Relaxed structures from a DFT study of perovskite SrTiO3 with 4 Ba for Sr in 8 formula units; one quasi-random cell, (001) film at 0% biaxial strain

They can include metastable forms, forms that only their symmetry keeps from distorting, and reference structures, such as a clean host or a free molecule. Many lattices were held, and may come from another functional. Learned potentials proposed many of the starting structures, and made any amorphous part.

A crystal, started in the perovskite structure (BaSrTi2O6), relaxed in PBEsol while clamped as a (001) film:
{"group": "Cc", "cell": {"a": 11.147, "b": 11.147, "c": 7.886, "beta": 90.14}, "sites": [["Ba", "4a", 0.0017, 0.4999, 0.9982], ["Ba", "4a", 0.2514, 0.2501, 0.9984], ["O", "4a", 0.1184, 0.1222, 0.754], ["O", "4a", 0.1197, 0.1235, 0.2546], ["O", "4a", 0.1228, 0.372, 0.2551], ["O", "4a", 0.123, 0.3719, 0.7511], ["O", "4a", 0.2427, 0.0021, 0.5046], ["O", "4a", 0.2504, 0.4984, 0.5047], ["O", "4a", 0.3689, 0.126, 0.7506], ["O", "4a", 0.3691, 0.1257, 0.2552], ["O", "4a", 0.3722, 0.3761, 0.2565], ["O", "4a", 0.3736, 0.3774, 0.7525], ["O", "4a", 0.4946, 0.2535, 0.5047], ["O", "4a", 0.4985, 0.2543, 0.0045], ["Sr", "4a", 0.0036, 0.0001, 0.9954], ["Sr", "4a", 0.2544, 0.2505, 0.4949], ["Ti", "4a", 0.0056, 0.2475, 0.2443], ["Ti", "4a", 0.0059, 0.2475, 0.7435], ["Ti", "4a", 0.2534, 0.0004, 0.7435], ["Ti", "4a", 0.2579, 0.4998, 0.7442]]}

A crystal, started in the perovskite structure (BaSrTi2O6), relaxed in r2SCAN+rVV10 while clamped as a (001) film:
{"group": "Cc", "cell": {"a": 11.173, "b": 11.173, "c": 7.904, "beta": 90.14}, "sites": [["Ba", "4a", 0.0015, 0.4999, 0.9984], ["Ba", "4a", 0.2513, 0.2501, 0.9986], ["O", "4a", 0.1184, 0.1223, 0.7534], ["O", "4a", 0.1195, 0.1234, 0.2545], ["O", "4a", 0.123, 0.3716, 0.255], ["O", "4a", 0.1232, 0.3715, 0.7505], ["O", "4a", 0.2426, 0.0022, 0.5048], ["O", "4a", 0.251, 0.4981, 0.5048], ["O", "4a", 0.3688, 0.1259, 0.7501], ["O", "4a", 0.3689, 0.1256, 0.2551], ["O", "4a", 0.3726, 0.3766, 0.2562], ["O", "4a", 0.3737, 0.3777, 0.7521], ["O", "4a", 0.4948, 0.2539, 0.5049], ["O", "4a", 0.4989, 0.2546, 0.0047], ["Sr", "4a", 0.0031, 0.0001, 0.9962], ["Sr", "4a", 0.2537, 0.2504, 0.4957], ["Ti", "4a", 0.0056, 0.2472, 0.2443], ["Ti", "4a", 0.0059, 0.2472, 0.7435], ["Ti", "4a", 0.2532, 0.0004, 0.7435], ["Ti", "4a", 0.2582, 0.4998, 0.7442]]}

A crystal, started in the perovskite structure (BaSrTi2O6), relaxed in LDA while clamped as a (001) film:
{"group": "Cc", "cell": {"a": 11.034, "b": 11.034, "c": 7.806, "beta": 90.06}, "sites": [["Ba", "4a", 0.0009, 0.5, 0.999], ["Ba", "4a", 0.2507, 0.2501, 0.9992], ["O", "4a", 0.1197, 0.1221, 0.7527], ["O", "4a", 0.1208, 0.1232, 0.2538], ["O", "4a", 0.1241, 0.3726, 0.2545], ["O", "4a", 0.1244, 0.3724, 0.75], ["O", "4a", 0.2435, 0.0022, 0.503], ["O", "4a", 0.2515, 0.4982, 0.503], ["O", "4a", 0.3702, 0.1266, 0.7498], ["O", "4a", 0.3704, 0.1263, 0.2545], ["O", "4a", 0.3736, 0.3761, 0.2552], ["O", "4a", 0.3748, 0.3772, 0.7514], ["O", "4a", 0.4955, 0.2537, 0.503], ["O", "4a", 0.4995, 0.2543, 0.003], ["Sr", "4a", 0.0021, 0.0001, 0.9971], ["Sr", "4a", 0.2526, 0.2504, 0.4967], ["Ti", "4a", 0.0033, 0.2476, 0.2464], ["Ti", "4a", 0.0035, 0.2476, 0.7459], ["Ti", "4a", 0.2511, 0.0002, 0.7459], ["Ti", "4a", 0.2557, 0.4999, 0.7463]]}
